Relaxed structures: R-3m RbDyO2(0001) on P-4m2 InGaSb2(112) [zincblende (110)]

10 cells of RbDyO2(0001) on 2 of InGaSb2(112), with [1-100] along [1-10]; the film is strained by +4.7% and +3.4% in the plane and −2.3% along its normal. The learned potential PET-MAD placed the film on the substrate, for up to three pairs of terminations. DFT then relaxed up to 6 Å on each side of the interface, with the rest of the substrate held and the rest of the film rigid, and the same atoms of each slab alone.

The strained slab of R-3m RbDyO2(0001) alone (30 Dy, 60 O and 30 Rb atoms), relaxed in r2SCAN+rVV10:
120
Lattice="6.2857 0 0 0 17.9242 0 0 0 32" pbc="T T F"
Rb 1.563 1.289 6.798
Rb 1.556 4.873 6.798
Rb 1.564 8.459 6.798
Rb 1.559 12.044 6.798
Rb 1.56 15.628 6.798
O 2.65 3.083 8.522
O 2.65 6.666 8.522
O 2.65 10.252 8.522
O 2.65 13.837 8.522
O 2.65 17.421 8.522
O 5.952 1.29 8.657
O 5.951 4.875 8.658
O 5.952 8.46 8.656
O 5.952 12.045 8.657
O 5.952 15.63 8.657
Dy 3.826 1.291 9.595
Dy 3.825 4.876 9.594
Dy 3.826 8.461 9.595
Dy 3.825 12.046 9.595
Dy 3.825 15.63 9.595
Dy 0.635 3.083 9.741
Dy 0.636 6.668 9.741
Dy 0.636 10.252 9.74
Dy 0.635 13.837 9.741
Dy 0.636 17.422 9.741
O 4.793 3.082 10.731
O 4.793 6.668 10.73
O 4.794 10.252 10.73
O 4.793 13.837 10.731
O 4.793 17.422 10.73
O 1.732 1.29 10.796
O 1.732 4.875 10.797
O 1.732 8.46 10.796
O 1.732 12.045 10.796
O 1.732 15.63 10.796
Rb 5.893 1.292 12.839
Rb 2.75 3.084 12.839
Rb 5.893 4.876 12.839
Rb 2.75 6.669 12.839
Rb 5.893 8.461 12.839
Rb 2.75 10.254 12.839
Rb 5.893 12.046 12.839
Rb 2.75 13.838 12.839
Rb 5.893 15.631 12.839
Rb 2.75 17.423 12.839
O 3.799 1.291 14.907
O 0.656 3.083 14.907
O 3.799 4.876 14.907
O 0.656 6.668 14.907
O 3.799 8.461 14.907
O 0.656 10.253 14.907
O 3.799 12.045 14.907
O 0.656 13.838 14.907
O 3.799 15.63 14.907
O 0.656 17.423 14.907
Dy 1.703 1.291 16.002
Dy 4.846 3.084 16.002
Dy 1.703 4.876 16.002
Dy 4.846 6.669 16.002
Dy 1.703 8.461 16.002
Dy 4.846 10.253 16.002
Dy 1.703 12.046 16.002
Dy 4.846 13.838 16.002
Dy 1.703 15.631 16.002
Dy 4.846 17.423 16.002
O 5.893 1.291 17.097
O 2.75 3.083 17.097
O 5.893 4.875 17.097
O 2.75 6.668 17.097
O 5.893 8.46 17.097
O 2.75 10.253 17.097
O 5.893 12.045 17.097
O 2.75 13.838 17.097
O 5.893 15.63 17.097
O 2.75 17.422 17.097
Rb 3.798 1.292 19.165
Rb 0.655 3.084 19.165
Rb 3.798 4.876 19.165
Rb 0.655 6.669 19.165
Rb 3.798 8.461 19.165
Rb 0.655 10.254 19.165
Rb 3.798 12.046 19.165
Rb 0.655 13.838 19.165
Rb 3.798 15.631 19.165
Rb 0.655 17.423 19.165
O 1.678 1.287 21.194
O 4.892 3.08 21.248
O 1.678 4.872 21.194
O 4.892 6.665 21.248
O 1.678 8.456 21.194
O 4.892 10.249 21.248
O 1.678 12.041 21.194
O 4.892 13.834 21.248
O 1.678 15.626 21.194
O 4.892 17.419 21.248
Dy 2.77 3.081 22.273
Dy 2.77 6.665 22.273
Dy 2.77 10.25 22.273
Dy 2.77 13.835 22.273
Dy 2.77 17.42 22.273
Dy 5.872 1.286 22.409
Dy 5.872 4.871 22.409
Dy 5.872 8.456 22.409
Dy 5.872 12.041 22.409
Dy 5.872 15.626 22.409
O 3.748 1.287 23.352
O 3.748 4.872 23.352
O 3.748 8.457 23.352
O 3.748 12.042 23.352
O 3.748 15.627 23.352
O 0.744 3.08 23.474
O 0.744 6.665 23.474
O 0.744 10.25 23.474
O 0.744 13.835 23.474
O 0.744 17.42 23.474
Rb 1.848 1.291 25.271
Rb 1.848 4.875 25.271
Rb 1.848 8.46 25.271
Rb 1.848 12.045 25.271
Rb 1.848 15.63 25.271
